Relaxed point defects in LiDyW2O8 (P2/c)

Each is one defect in a periodic cell, named by the atoms that it adds and removes. Nearby atoms may have rearranged, and its site needn't be the most stable one. Unless it was free, the lattice is the bulk crystal's, which may come from another functional.

W in place of one O atom (Dy8Li8O63W17, charge -1, atomic moments summing to 0.9 μB), loosely relaxed in r2SCAN:
96
Lattice="9.9677 -5.8356 -0.0502 -9.9677 -5.8356 0.0502 -0.7409 -5.8356 -9.9655" pbc="T T T"
W 0.476 -16.484 -9.866
W 5.445 -10.619 -9.846
W 0.585 -10.679 -9.741
W -4.501 -10.599 -9.668
O 4.595 -12.339 -9.06
O 2.465 -13.988 -8.955
O -5.399 -12.3 -8.995
O 2.438 -8.047 -8.986
O -0.451 -6.461 -9.028
O -0.418 -12.343 -8.933
O 6.977 -11.119 -8.922
O -2.687 -7.946 -8.855
O -2.73 -13.822 -8.838
O -8.038 -11.259 -8.808
O 2.025 -11.319 -8.761
O -2.963 -11.123 -8.782
O -0.225 -15.319 -8.725
O -0.122 -9.515 -8.599
O 4.752 -9.531 -8.62
O -5.199 -9.521 -8.455
Li -2.056 -15.489 -7.996
Dy 0.813 -7.57 -7.551
Dy 0.831 -13.543 -7.541
Dy -4.444 -13.461 -7.372
Li 3.232 -10.303 -7.445
Li -1.766 -10.082 -7.445
Dy -4.324 -7.549 -7.358
Li -6.869 -10.262 -7.337
O -8.583 -9.673 -6.379
O 1.562 -9.534 -6.382
O 6.614 -9.417 -6.415
O -0.947 -13.945 -6.32
O -3.373 -9.513 -6.316
O 4.413 -11.314 -6.222
O -0.922 -7.909 -6.225
O -5.563 -11.213 -6.078
O -0.637 -11.226 -6.139
O -3.173 -12.332 -5.96
O 1.814 -12.339 -5.977
O -6.008 -8.105 -6.006
O 3.921 -8.007 -5.988
O 1.801 -6.466 -5.938
O -3.171 -6.474 -5.843
W 0.862 -10.658 -5.201
W 5.872 -10.693 -5.072
W -4.064 -10.645 -5.131
W 8.23 -9.563 -5.134
W 0.706 -4.899 -5.125
W -1.583 -12.778 -4.904
W -1.418 -6.764 -4.94
W -6.59 -6.891 -4.821
W 3.313 -6.847 -4.741
O 2.444 -11.05 -4.092
O -0.077 -12.32 -3.96
O -2.537 -11.132 -3.994
O 2.419 -5.188 -3.979
O 0.219 -9.581 -3.939
O -4.656 -9.482 -3.9
O 5.212 -9.475 -3.939
O -0.036 -3.594 -3.865
O -5.114 -6.288 -3.816
O 0.024 -6.326 -3.769
O 4.838 -6.284 -3.826
O -2.481 -5.219 -3.805
O 7.577 -8.153 -3.701
O -7.282 -7.985 -3.587
O 2.636 -7.999 -3.563
O -2.131 -7.919 -3.611
Dy 3.563 -9.925 -2.55
Dy -1.523 -9.758 -2.561
Li 6.047 -7.362 -2.595
Li -3.718 -7.218 -2.603
Dy 3.617 -4.045 -2.575
Li -8.95 -7.418 -2.51
Li 1.066 -7.35 -2.439
Dy -1.466 -4.093 -2.182
O -5.481 -7.966 -1.406
O 4.47 -8.028 -1.445
O -0.554 -8.018 -1.25
O -0.551 -2.174 -1.302
O 7.186 -6.332 -1.17
O -3.165 -9.482 -1.064
O 1.906 -9.543 -1.128
O -7.729 -6.369 -1.148
O 2.229 -6.444 -1.057
O -2.662 -6.226 -1.093
O -0.359 -11.03 -1.003
O 4.615 -5.228 -0.972
O 1.993 -3.77 -1.035
O -0.235 -5.254 -0.865
O -5.318 -5.176 -0.897
O -3.187 -3.587 -0.931
W 3.775 -6.968 -0.208
W -6.216 -6.885 -0.213
W -1.296 -1.027 -0.153
W -1.242 -6.884 -0.08

W in place of one O atom (Dy8Li8O63W17, charge -3, atomic moments summing to 0.9 μB), loosely relaxed in r2SCAN:
96
Lattice="9.9677 -5.8356 -0.0502 -9.9677 -5.8356 0.0502 -0.7409 -5.8356 -9.9655" pbc="T T T"
W 0.48 -16.453 -9.941
W 5.43 -10.569 -9.88
W 0.504 -10.601 -9.713
W -4.553 -10.67 -9.633
O 4.575 -12.271 -9.139
O -0.462 -6.441 -9.139
O 2.463 -13.861 -9.018
O -0.396 -12.337 -8.953
O 6.974 -11.058 -9.004
O -2.652 -13.884 -8.871
O -5.453 -12.382 -8.934
O -8.02 -11.159 -8.864
O 2.233 -7.987 -8.89
O -2.74 -7.863 -8.888
O 2.005 -11.199 -8.825
O -0.177 -15.3 -8.749
O -3.05 -11.258 -8.733
O 4.753 -9.501 -8.627
O -0.2 -9.48 -8.538
O -5.292 -9.612 -8.418
Li 8.051 -9.889 -7.936
Dy 0.895 -13.595 -7.494
Dy -4.495 -7.629 -7.45
Dy -4.289 -13.501 -7.357
Dy 0.493 -7.47 -7.389
Li -6.902 -10.393 -7.269
Li 3.282 -10.148 -7.312
Li -1.647 -9.639 -6.991
O 6.757 -9.558 -6.36
O -0.71 -5.4 -6.402
O -8.446 -9.616 -6.276
O -3.484 -9.525 -6.312
O 1.572 -9.437 -6.32
O -0.908 -13.867 -6.249
O 4.37 -11.37 -6.146
O -5.534 -11.317 -6.121
O -6.117 -8.149 -6.05
O -1.045 -8.04 -6.099
O 1.769 -12.258 -5.968
O -0.617 -11.108 -6.029
O 4.043 -8.131 -6.017
O -3.261 -6.634 -6.032
O 1.922 -6.458 -6.049
O -3.117 -12.316 -5.938
W -4.08 -10.696 -5.114
W 0.921 -10.568 -5.128
W 0.787 -4.937 -5.072
W -1.512 -3.9 -5.115
W -1.479 -12.66 -4.873
W 3.393 -6.903 -4.85
W -6.534 -6.829 -4.893
W -3.821 -5.037 -4.946
W -1.702 -6.6 -4.843
O 2.519 -10.994 -4.079
O 0.172 -6.522 -4.078
O -2.511 -11.068 -3.994
O 2.542 -5.21 -4.023
O -4.715 -9.577 -3.862
O 4.943 -6.423 -3.935
O -0.033 -12.218 -3.85
O 0.289 -9.517 -3.814
O 7.723 -8.178 -3.778
O -5.02 -6.445 -3.841
O 0.075 -3.667 -3.761
O 5.558 -9.76 -3.612
O 2.729 -8.037 -3.641
O -7.286 -7.904 -3.605
O -2.243 -7.758 -3.495
Li 1.054 -7.526 -2.651
Li 6.09 -7.513 -2.713
Dy 3.666 -9.916 -2.558
Dy -1.542 -9.679 -2.57
Li -9.033 -7.631 -2.611
Dy 3.488 -3.906 -2.575
Li -3.853 -7.267 -2.455
Dy -1.659 -4.09 -2.254
O 4.456 -7.948 -1.509
O -0.664 -2.19 -1.354
O -5.566 -7.977 -1.297
O -0.551 -7.938 -1.297
O 1.915 -9.503 -1.189
O 7.153 -6.279 -1.236
O -3.198 -9.412 -1.099
O 2.18 -6.363 -1.139
O -7.772 -6.345 -1.123
O -2.686 -6.201 -1.11
O -0.396 -10.963 -1.05
O 4.576 -5.139 -1.03
O 1.868 -3.68 -1.028
O -5.329 -5.216 -0.863
O -0.339 -5.163 -0.838
O -3.211 -3.585 -0.807
W 3.73 -6.857 -0.311
W -1.331 -0.989 -0.213
W -6.319 -6.894 -0.097
W -1.238 -6.853 -0.072

W in place of one Li atom (Dy8Li7O64W17, charge +5), loosely relaxed in r2SCAN:
96
Lattice="9.9677 -5.8356 -0.0502 -9.9677 -5.8356 0.0502 -0.7409 -5.8356 -9.9655" pbc="T T T"
W 0.616 -16.412 -9.934
W 0.504 -10.716 -9.771
W -4.437 -10.632 -9.84
W 5.417 -10.548 -9.815
O -5.458 -12.305 -9.068
O -0.296 -6.433 -9.079
O -0.438 -12.364 -8.982
O 4.701 -12.283 -9.031
O 2.268 -7.946 -9.016
O 2.484 -13.893 -8.892
O -7.899 -11.046 -8.902
O -2.574 -7.813 -8.881
O -3.051 -11.363 -8.778
O 1.965 -11.257 -8.759
O -0.262 -15.329 -8.621
O -2.527 -13.974 -8.605
O 7.18 -10.777 -8.604
O -0.263 -9.595 -8.624
O -5.108 -9.522 -8.625
O 4.792 -9.493 -8.537
Dy 0.855 -13.315 -7.504
Li -1.821 -10.455 -7.472
Li -6.757 -10.129 -7.526
W 8.151 -9.649 -7.518
Dy 0.621 -7.763 -7.507
Dy -4.485 -13.309 -7.444
Li 3.144 -10.095 -7.386
Dy -4.267 -7.748 -7.44
O -8.415 -9.497 -6.406
O 6.602 -9.497 -6.359
O -0.838 -4.946 -6.381
O -1.098 -13.974 -6.332
O -3.385 -9.586 -6.312
O 1.481 -9.523 -6.317
O -0.58 -11.358 -6.165
O -5.592 -11.275 -6.2
O 4.284 -11.073 -6.058
O 3.846 -8.078 -6.124
O -1.064 -7.831 -6.064
O -3.182 -12.361 -5.972
O 1.637 -6.455 -5.983
O 1.828 -12.304 -5.886
O -5.916 -7.971 -5.938
O -3.323 -6.437 -5.868
W -4.139 -10.722 -5.173
W 0.92 -4.725 -5.19
W 0.809 -10.636 -5.106
W 5.725 -10.6 -5.059
W -1.611 -12.763 -4.874
W 3.253 -6.933 -4.883
W -1.798 -6.873 -4.768
W -6.624 -6.861 -4.748
O 2.447 -5.124 -4.15
O -2.542 -11.214 -4.035
O 2.358 -11.007 -4.004
O 4.782 -6.433 -3.98
O -0.287 -6.057 -4.036
O -2.669 -5.18 -3.952
O 0.313 -3.524 -4.033
O -0.12 -12.29 -3.926
O -4.729 -9.638 -3.883
O 0.019 -9.578 -3.922
O 5.175 -9.332 -3.937
O 7.716 -8.14 -3.813
O -5.146 -6.158 -3.767
O 2.554 -7.997 -3.655
O -2.371 -8.02 -3.56
O -7.284 -7.969 -3.537
Li 5.872 -7.684 -2.888
Dy -1.277 -4.119 -2.55
Dy 3.523 -9.894 -2.509
Li -8.884 -7.269 -2.495
Dy 3.519 -4.018 -2.512
Dy -1.616 -9.96 -2.423
Li -3.98 -7.28 -2.431
Li 1.162 -7.63 -2.201
O -5.592 -7.963 -1.398
O 4.522 -7.984 -1.391
O -0.525 -2.169 -1.419
O -0.645 -8.139 -1.219
O -7.7 -6.117 -1.179
O 1.888 -9.298 -1.084
O -2.767 -6.448 -1.056
O 2.306 -6.398 -1.077
O 1.809 -3.776 -1.093
O -0.21 -11.004 -1.025
O 7.381 -6.02 -0.987
O -5.236 -5.162 -0.986
O -2.899 -3.733 -1.047
O -3.203 -9.336 -0.945
O -0.35 -5.38 -0.947
O 4.633 -5.101 -0.89
W 3.825 -6.917 -0.164
W -6.236 -6.844 -0.187
W -1.085 -1.023 -0.204
W -1.28 -6.927 -0.105

W in place of one Li atom (Dy8Li7O64W17, charge +4, atomic moments summing to 1 μB), loosely relaxed in r2SCAN:
96
Lattice="9.9677 -5.8356 -0.0502 -9.9677 -5.8356 0.0502 -0.7409 -5.8356 -9.9655" pbc="T T T"
W 0.626 -16.412 -9.929
W 0.504 -10.711 -9.77
W -4.43 -10.633 -9.838
W 5.44 -10.538 -9.815
O -5.445 -12.31 -9.061
O -0.296 -6.436 -9.087
O -0.434 -12.365 -8.984
O 4.706 -12.277 -9.032
O 2.276 -7.951 -9.006
O 2.494 -13.88 -8.886
O -7.873 -11.058 -8.915
O -2.581 -7.797 -8.887
O -3.035 -11.339 -8.782
O 1.965 -11.252 -8.759
O 7.167 -10.759 -8.69
O -0.203 -15.368 -8.62
O -2.536 -13.956 -8.636
O -0.26 -9.587 -8.621
O -5.107 -9.52 -8.627
O 4.777 -9.483 -8.554
Dy 0.848 -13.331 -7.509
Li -1.818 -10.44 -7.471
Li -6.758 -10.13 -7.528
W 8.15 -9.656 -7.526
Dy 0.622 -7.744 -7.507
Dy -4.477 -13.329 -7.44
Li 3.142 -10.099 -7.391
Dy -4.264 -7.74 -7.438
O -8.401 -9.482 -6.389
O 6.554 -9.539 -6.351
O -1.097 -13.967 -6.319
O -3.383 -9.584 -6.317
O 1.476 -9.52 -6.319
O -0.825 -4.944 -6.288
O -5.591 -11.267 -6.196
O -0.593 -11.346 -6.166
O 3.835 -8.06 -6.125
O -1.053 -7.814 -6.056
O -3.19 -12.365 -5.969
O 4.253 -11.075 -6.04
O 1.634 -6.447 -5.981
O 1.816 -12.309 -5.891
O -5.918 -7.969 -5.946
O -3.329 -6.441 -5.861
W -4.138 -10.718 -5.173
W 0.884 -4.712 -5.2
W 0.803 -10.64 -5.112
W 5.713 -10.592 -5.061
W -1.614 -12.776 -4.877
W 3.241 -6.924 -4.872
W -1.791 -6.85 -4.763
W -6.629 -6.865 -4.749
O 2.426 -5.141 -4.14
O -2.543 -11.208 -4.042
O 2.343 -11.019 -4.001
O 4.773 -6.42 -3.971
O -0.292 -6.059 -3.983
O 0.323 -3.514 -4.01
O -0.123 -12.291 -3.93
O -4.732 -9.629 -3.889
O 0.018 -9.579 -3.927
O 5.164 -9.329 -3.92
O -2.688 -5.18 -3.934
O 7.707 -8.132 -3.796
O -5.166 -6.176 -3.756
O 2.552 -8.006 -3.655
O -2.369 -8.013 -3.57
O -7.285 -7.983 -3.541
Li 5.866 -7.683 -2.883
Dy -1.276 -4.128 -2.553
Dy 3.526 -9.92 -2.51
Li -8.886 -7.277 -2.5
Dy 3.517 -4.041 -2.518
Dy -1.614 -9.959 -2.428
Li -3.974 -7.285 -2.426
Li 1.184 -7.641 -2.187
O -5.588 -7.979 -1.392
O 4.521 -7.995 -1.386
O -0.527 -2.166 -1.414
O -0.637 -8.128 -1.243
O -7.685 -6.142 -1.185
O 1.906 -9.302 -1.096
O -2.767 -6.442 -1.054
O 2.313 -6.39 -1.08
O 1.821 -3.769 -1.085
O -0.199 -11.001 -1.038
O -3.216 -9.331 -0.971
O 7.378 -6.028 -1.034
O -5.225 -5.176 -0.988
O -2.901 -3.73 -1.049
O -0.344 -5.37 -0.942
O 4.646 -5.119 -0.901
W -6.229 -6.854 -0.184
W 3.835 -6.912 -0.168
W -1.092 -1.005 -0.214
W -1.277 -6.937 -0.106

W in place of one Dy atom (Dy7Li8O64W17, charge +3), loosely relaxed in r2SCAN:
96
Lattice="9.9677 -5.8356 -0.0502 -9.9677 -5.8356 0.0502 -0.7409 -5.8356 -9.9655" pbc="T T T"
W 0.5 -16.427 -9.77
W 5.455 -10.695 -9.792
W -4.494 -10.617 -9.793
W 0.609 -10.585 -9.799
O 4.52 -12.369 -9.012
O -5.437 -12.302 -9.039
O 2.309 -7.964 -9.011
O -0.409 -6.427 -8.999
O 2.12 -11.058 -8.906
O -2.545 -8.06 -8.903
O -2.606 -13.908 -8.819
O -3.023 -11.259 -8.823
O 6.921 -11.258 -8.82
O -7.971 -11.133 -8.815
O 2.152 -13.729 -8.688
O -0.219 -12.499 -8.644
O -5.16 -9.452 -8.641
O -0.157 -9.515 -8.605
O 4.759 -9.546 -8.633
O -0.102 -15.231 -8.495
Li -1.839 -10.122 -7.568
W 0.656 -13.613 -7.484
Dy -4.347 -13.462 -7.486
Li 3.19 -10.156 -7.472
Li 8.055 -10.192 -7.504
Dy -4.195 -7.595 -7.478
Dy 0.725 -7.609 -7.491
Li -6.731 -10.007 -7.385
O 1.548 -9.525 -6.39
O -8.497 -9.385 -6.383
O -0.815 -13.691 -6.27
O 1.591 -12.517 -6.311
O -3.375 -9.512 -6.349
O 6.515 -9.455 -6.323
O 4.347 -11.203 -6.156
O -5.97 -8.035 -6.159
O -5.629 -11.098 -6.062
O -0.768 -11.032 -6.079
O 3.949 -7.925 -6.073
O -0.906 -7.874 -5.979
O -0.685 -5.203 -6.037
O -3.215 -12.326 -5.937
O -3.184 -6.438 -5.877
O 1.731 -6.386 -5.919
W -4.105 -10.616 -5.17
W 0.753 -10.573 -5.195
W 5.806 -10.594 -5.161
W 0.837 -4.701 -5.151
W -6.563 -6.934 -4.881
W -1.636 -12.694 -4.848
W 3.309 -6.853 -4.796
W -1.636 -6.805 -4.761
O 2.369 -11.179 -4.274
O -0.094 -12.201 -3.974
O -2.528 -11.129 -3.995
O -2.625 -5.16 -3.954
O 2.396 -5.15 -4.023
O 5.06 -9.558 -3.916
O -4.636 -9.468 -3.896
O 0.224 -9.48 -3.91
O -5.128 -6.452 -3.887
O 0.282 -3.503 -3.941
O 7.732 -8.089 -3.793
O 4.796 -6.278 -3.842
O -7.288 -8.062 -3.723
O -0.196 -6.098 -3.74
O -2.266 -7.966 -3.574
O 2.615 -7.997 -3.626
Li -8.943 -7.507 -2.6
Dy 3.658 -4.063 -2.567
Dy 3.359 -9.997 -2.524
Dy -1.481 -9.867 -2.451
Li -3.961 -7.418 -2.543
Li 6.01 -7.4 -2.539
Li 1.012 -7.315 -2.457
Dy -1.286 -4.159 -2.49
O -5.576 -7.976 -1.409
O -0.503 -2.186 -1.392
O 4.308 -8.119 -1.262
O -0.541 -8.034 -1.286
O -7.711 -6.169 -1.171
O -2.775 -6.515 -1.106
O 7.224 -6.406 -1.146
O -2.986 -3.782 -1.087
O 1.9 -3.689 -1.137
O -3.164 -9.586 -1.041
O 1.821 -9.422 -1.021
O 2.158 -6.408 -1.02
O 4.618 -5.331 -0.988
O -5.295 -5.17 -0.979
O -0.352 -11.007 -0.912
O -0.297 -5.339 -0.729
W -6.242 -6.848 -0.208
W -1.221 -1.088 -0.193
W -1.33 -6.938 -0.13
W 3.697 -6.906 -0.144

W in place of one Dy atom (Dy7Li8O64W17, charge +2, atomic moments summing to 1 μB), loosely relaxed in r2SCAN:
96
Lattice="9.9677 -5.8356 -0.0502 -9.9677 -5.8356 0.0502 -0.7409 -5.8356 -9.9655" pbc="T T T"
W 0.503 -16.415 -9.767
W 5.463 -10.681 -9.804
W -4.478 -10.634 -9.784
W 0.597 -10.604 -9.799
O 4.542 -12.36 -9.03
O -5.436 -12.309 -9.031
O 2.307 -7.963 -9.011
O -0.399 -6.428 -8.994
O 2.111 -11.063 -8.904
O -2.552 -8.046 -8.887
O -2.608 -13.929 -8.821
O -3.018 -11.271 -8.797
O 6.933 -11.243 -8.828
O -7.959 -11.127 -8.824
O 2.201 -13.716 -8.719
O -0.258 -12.515 -8.731
O -5.151 -9.469 -8.633
O -0.166 -9.531 -8.603
O 4.763 -9.535 -8.642
O -0.093 -15.227 -8.514
W 0.655 -13.574 -7.49
Dy -4.336 -13.458 -7.48
Li 3.194 -10.178 -7.481
Li -1.84 -10.134 -7.55
Li 8.072 -10.141 -7.517
Dy -4.218 -7.592 -7.472
Dy 0.724 -7.626 -7.491
Li -6.739 -9.997 -7.398
O 1.556 -9.537 -6.398
O -8.514 -9.361 -6.376
O -3.38 -9.505 -6.345
O 6.506 -9.47 -6.331
O -0.867 -13.676 -6.231
O 1.601 -12.491 -6.213
O 4.353 -11.222 -6.178
O -5.987 -8.051 -6.154
O -5.633 -11.101 -6.068
O -0.767 -11.036 -6.079
O 3.944 -7.924 -6.082
O -0.902 -7.879 -5.977
O -0.692 -5.201 -6.037
O -3.237 -12.326 -5.916
O -3.181 -6.451 -5.881
O 1.725 -6.379 -5.933
W -4.11 -10.612 -5.165
W 0.772 -10.609 -5.212
W 5.799 -10.612 -5.168
W 0.832 -4.686 -5.163
W -6.594 -6.942 -4.884
W -1.639 -12.713 -4.838
W -1.634 -6.811 -4.757
W 3.304 -6.845 -4.808
O 2.389 -11.165 -4.24
O -2.546 -11.11 -3.998
O -2.633 -5.174 -3.953
O 2.395 -5.14 -4.04
O -0.12 -12.193 -3.935
O 5.056 -9.561 -3.936
O -4.662 -9.467 -3.896
O 0.245 -9.508 -3.92
O -5.138 -6.447 -3.905
O 0.276 -3.509 -3.93
O 7.703 -8.093 -3.759
O 4.785 -6.277 -3.844
O -7.294 -8.064 -3.702
O -0.197 -6.108 -3.743
O -2.266 -7.976 -3.574
O 2.611 -7.987 -3.635
Li -8.944 -7.491 -2.596
Dy 3.643 -4.068 -2.558
Dy 3.376 -9.984 -2.518
Dy -1.457 -9.891 -2.473
Li -3.953 -7.402 -2.534
Li 6.009 -7.385 -2.53
Li 1.02 -7.332 -2.451
Dy -1.305 -4.146 -2.493
O -5.568 -7.982 -1.405
O -0.505 -2.185 -1.376
O 4.335 -8.114 -1.287
O -0.543 -8.042 -1.296
O -7.701 -6.176 -1.175
O -3.142 -9.581 -1.056
O -2.757 -6.497 -1.08
O 7.233 -6.4 -1.148
O -2.98 -3.778 -1.067
O 1.892 -3.692 -1.128
O 1.813 -9.426 -1.044
O 2.173 -6.397 -1.042
O 4.631 -5.309 -0.989
O -5.28 -5.18 -0.978
O -0.352 -11.009 -0.904
O -0.306 -5.329 -0.755
W -6.239 -6.849 -0.209
W -1.22 -1.08 -0.181
W -1.299 -6.952 -0.115
W 3.702 -6.913 -0.148

Li in place of one Dy atom (Dy19Li21O160W40, charge -2), relaxed in r2SCAN:
240
Lattice="-9.2267 5.8356 10.0157 -10.7086 5.8356 -9.9153 -4.2429 -11.6711 9.9906" pbc="T T T"
O -10.376 5.2 -8.983
Dy -9.29 4.089 -7.42
O -10.951 3.678 -5.984
O -13.164 5.215 -5.846
W -14.073 6.905 -5.085
W -11.577 4.787 -4.723
O -12.507 0.639 -3.982
O -12.503 6.479 -3.961
O -4.732 2.198 -3.902
O -9.796 2.139 -3.842
O -10.104 5.332 -3.766
O -15.088 5.362 -3.751
O -14.708 8.013 -3.828
O -7.287 3.659 -3.581
O -12.299 3.666 -3.544
Dy -6.38 1.761 -2.47
Dy -11.486 1.75 -2.364
Li -13.895 4.302 -2.399
Li -8.908 4.302 -2.447
Dy -16.383 7.628 -2.409
Li -13.88 -1.455 -2.347
O -10.556 -2.177 -1.261
O -15.529 3.688 -1.288
O -10.523 3.662 -1.307
O -7.697 -0.482 -1.119
O -12.681 -0.402 -1.096
O -12.716 5.344 -1.055
O -13.107 -3.635 -1.002
O -13.145 2.237 -0.991
O -8.014 2.198 -1.017
O -18.051 8.024 -0.97
O -10.219 0.648 -0.946
O -5.298 0.639 -0.907
O -15.258 0.66 -0.873
O -15.277 6.49 -0.867
W -6.224 -1.055 -0.148
W -16.204 4.807 -0.088
W -11.212 4.798 -0.126
W -16.129 -1.03 -0.018
W -11.256 -1.047 -0.047
W -8.711 1.066 0.181
W -3.728 1.064 0.219
W -13.692 6.906 0.244
W -13.72 -4.751 0.269
W -13.688 1.066 0.282
W -18.684 6.907 0.278
O -14.58 -0.607 1.028
O -9.648 -0.625 0.992
O -4.661 -0.627 0.989
O -14.617 5.215 1.018
O -9.622 5.206 0.99
O -6.861 -2.183 1.087
O -12.104 0.625 1.106
O -11.834 3.703 1.143
O -6.851 3.685 1.099
O -12.209 -5.321 1.19
O -11.957 -2.093 1.16
O -7.239 0.458 1.167
O -2.245 0.498 1.164
O -16.84 3.703 1.168
O -17.187 6.364 1.224
O -12.2 6.357 1.193
O -16.849 9.529 1.152
O -17.182 0.513 1.25
O -14.436 -3.673 1.436
O -9.401 -3.627 1.372
O -9.406 2.178 1.387
O -4.442 2.178 1.407
O -14.399 8.025 1.435
O -14.405 2.181 1.478
O -19.391 8.017 1.476
Li -6.043 -4.311 2.506
Li -11.07 -4.169 2.509
Li -13.536 -1.974 2.541
Dy -3.534 -1.758 2.517
Dy -8.522 -1.735 2.518
Li -11.029 1.509 2.534
Li -6.064 1.491 2.518
Dy -8.531 4.04 2.528
Li -15.959 -4.189 2.606
Li -16.017 1.51 2.589
Dy -18.522 4.044 2.6
Dy -13.519 4.052 2.561
Li -16.021 7.387 2.587
O -7.638 -3.651 3.636
O -2.672 -3.652 3.635
O -12.638 2.178 3.647
O -7.668 2.151 3.649
O -12.604 -3.678 3.69
O -17.614 -3.639 3.725
O -17.641 2.18 3.735
O -17.652 8.023 3.73
O -14.823 -5.344 3.929
O -9.834 -5.328 3.881
O -4.866 -5.329 3.877
O -10.189 -2.154 3.935
O -9.856 0.504 3.862
O -4.858 0.514 3.889
O -14.837 6.365 3.93
O -15.082 -2.096 3.959
O -5.208 -2.145 3.953
O -14.936 0.625 4.017
O -20.212 3.661 4.005
O -15.192 3.709 3.998
O -10.209 3.692 3.961
O -19.831 6.325 3.95
O -12.413 -6.476 4.113
O -7.425 -6.457 4.064
O -17.389 -0.626 4.124
O -12.46 -0.608 4.094
O -7.426 -0.625 4.08
O -17.414 5.21 4.129
O -12.428 5.213 4.112
W -8.351 -4.765 4.826
W -3.377 -4.77 4.829
W -13.353 1.065 4.846
W -13.319 -4.758 4.852
W -8.386 1.047 4.86
W -18.332 1.066 4.945
W -18.356 6.898 4.918
W -13.338 6.91 4.868
W -10.913 -1.036 5.134
W -10.835 -6.882 5.223
W -5.853 -6.875 5.191
W -15.781 -1.043 5.161
W -5.859 -1.043 5.206
W -10.836 4.805 5.216
W -20.821 4.778 5.267
W -15.842 4.804 5.25
O -11.742 -5.199 5.991
O -6.778 -5.189 5.957
O -6.803 0.638 5.988
O -11.778 0.658 5.991
O -16.77 6.489 6.022
O -11.757 6.493 5.995
O -4.363 -6.32 6.139
O -13.946 -3.653 6.125
O -8.982 -3.651 6.076
O -4.023 -3.667 6.08
O -9.403 -0.425 6.132
O -16.819 0.653 6.062
O -19.032 2.193 6.14
O -13.895 2.237 6.119
O -8.989 2.214 6.078
O -9.34 -6.315 6.156
O -19.323 -0.492 6.219
O -14.355 -0.401 6.215
O -19.313 5.308 6.194
O -14.359 5.392 6.209
O -9.336 5.36 6.158
O -6.559 -7.982 6.392
O -16.481 -2.164 6.385
O -11.543 -2.154 6.375
O -6.563 -2.163 6.39
O -16.522 3.668 6.434
O -11.517 3.69 6.418
O -6.557 3.678 6.388
O -21.541 3.681 6.466
Dy -5.689 -4.083 7.538
Dy -15.616 -4.014 7.524
Dy -10.648 -4.029 7.508
Li -18.095 -1.503 7.521
Li -13.159 -1.461 7.472
Li -8.199 -1.442 7.464
Dy -15.559 1.75 7.491
Dy -10.647 1.753 7.498
Li -13.153 4.317 7.524
Li -8.162 4.346 7.517
Li -8.12 -7.269 7.568
Dy -20.67 1.798 7.621
Li -18.17 4.303 7.621
O -9.754 -7.996 8.643
O -9.766 -2.149 8.639
O -9.773 3.665 8.644
O -4.787 -7.984 8.658
O -19.735 -2.164 8.708
O -14.736 -2.155 8.683
O -14.741 3.669 8.673
O -11.96 -6.327 8.89
O -6.927 -6.256 8.895
O -21.905 -0.472 8.912
O -16.951 -0.522 8.936
O -11.964 -0.491 8.902
O -6.987 -0.461 8.879
O -11.973 5.344 8.904
O -7.338 -9.493 8.96
O -9.53 -5.196 9.043
O -17.297 -3.663 8.98
O -12.312 -3.667 8.957
O -7.34 -3.617 8.958
O -17.255 2.142 8.953
O -12.304 2.16 8.965
O -14.534 -5.189 9.091
O -19.505 0.648 9.109
O -14.533 0.641 9.111
O -9.548 0.645 9.072
W -10.463 -6.879 9.831
W -10.469 -1.045 9.843
W -10.472 4.786 9.833
W -15.455 -1.051 9.878
W -20.444 -1.035 9.89
W -12.95 -4.777 10.206
W -7.947 -4.782 10.174
W -17.929 1.07 10.212
W -12.952 1.06 10.216
O -8.894 -6.46 10.951
O -18.864 -0.615 11.003
O -13.878 -0.624 11.002
O -8.892 -0.626 10.965
O -6.146 -7.985 11.094
O -11.454 -5.327 11.148
O -16.081 -2.17 11.13
O -11.101 -2.165 11.088
O -11.106 3.676 11.093
O -16.455 0.491 11.187
O -11.463 0.493 11.167
O -13.653 -3.661 11.401
O -8.668 -3.678 11.382
O -13.648 2.184 11.408
Dy -7.808 -7.574 12.516
Li -15.266 -4.303 12.533
Li -10.261 -4.344 12.522
Dy -12.77 -1.775 12.523
Dy -17.766 -1.747 12.54
Li -10.289 1.525 12.522
O -11.897 -3.666 13.636
O -16.875 -3.651 13.661
O -9.474 -8.023 13.942
O -9.097 -5.381 13.866
O -14.096 -5.326 13.889
O -19.426 -2.152 13.976
O -14.445 -2.155 13.958
O -11.679 -6.47 14.055
O -11.689 -0.624 14.062
W -12.6 -4.773 14.84
W -10.099 -6.883 15.172
O -11.026 -5.19 15.949
O -13.24 -3.654 16.078
Dy -14.897 -4.022 17.54
O -13.81 -5.2 19.056
